Relaxed crystal structures

CoPt2Zn (P4/mmm), relaxed in r2SCAN:
{"group": "P4/mmm", "cell": {"a": 2.77, "c": 7.193}, "sites": [["Co", "1a", 0, 0, 0], ["Zn", "1b", 0, 0, 0.5], ["Pt", "2h", 0.5, 0.5, 0.2473]]}

CoRhIr2 (P4/mmm), relaxed in r2SCAN:
{"group": "P4/mmm", "cell": {"a": 2.685, "c": 7.367}, "sites": [["Co", "1a", 0, 0, 0], ["Rh", "1b", 0, 0, 0.5], ["Ir", "2h", 0.5, 0.5, 0.2394]]}

FeCoIr2 (P4mm), relaxed in r2SCAN:
{"group": "P4mm", "cell": {"a": 2.803, "c": 6.587}, "sites": [["Co", "1a", 0, 0, 0], ["Fe", "1b", 0.5, 0.5, 0.2103], ["Ir", "1a", 0, 0, 0.4589], ["Ir", "1b", 0.5, 0.5, 0.7464]]}

CoRh2Be (P4/mmm), relaxed in r2SCAN:
{"group": "P4/mmm", "cell": {"a": 2.787, "c": 5.997}, "sites": [["Co", "1a", 0, 0, 0], ["Be", "1b", 0, 0, 0.5], ["Rh", "2h", 0.5, 0.5, 0.2701]]}

CoIr2Be (P4/mmm), relaxed in r2SCAN:
{"group": "P4/mmm", "cell": {"a": 2.794, "c": 6.054}, "sites": [["Co", "1a", 0, 0, 0], ["Be", "1b", 0, 0, 0.5], ["Ir", "2h", 0.5, 0.5, 0.2737]]}

CoRhIr2 (P4mm), relaxed in r2SCAN:
{"group": "P4mm", "cell": {"a": 2.697, "c": 7.332}, "sites": [["Co", "1a", 0, 0, 0], ["Rh", "1b", 0.5, 0.5, 0.2386], ["Ir", "1a", 0, 0, 0.5009], ["Ir", "1b", 0.5, 0.5, 0.7606]]}

Ir2CoAl (P4/mmm), relaxed in r2SCAN:
{"group": "P4/mmm", "cell": {"a": 2.943, "c": 6.096}, "sites": [["Co", "1a", 0, 0, 0], ["Al", "1b", 0, 0, 0.5], ["Ir", "2h", 0.5, 0.5, 0.2539]]}
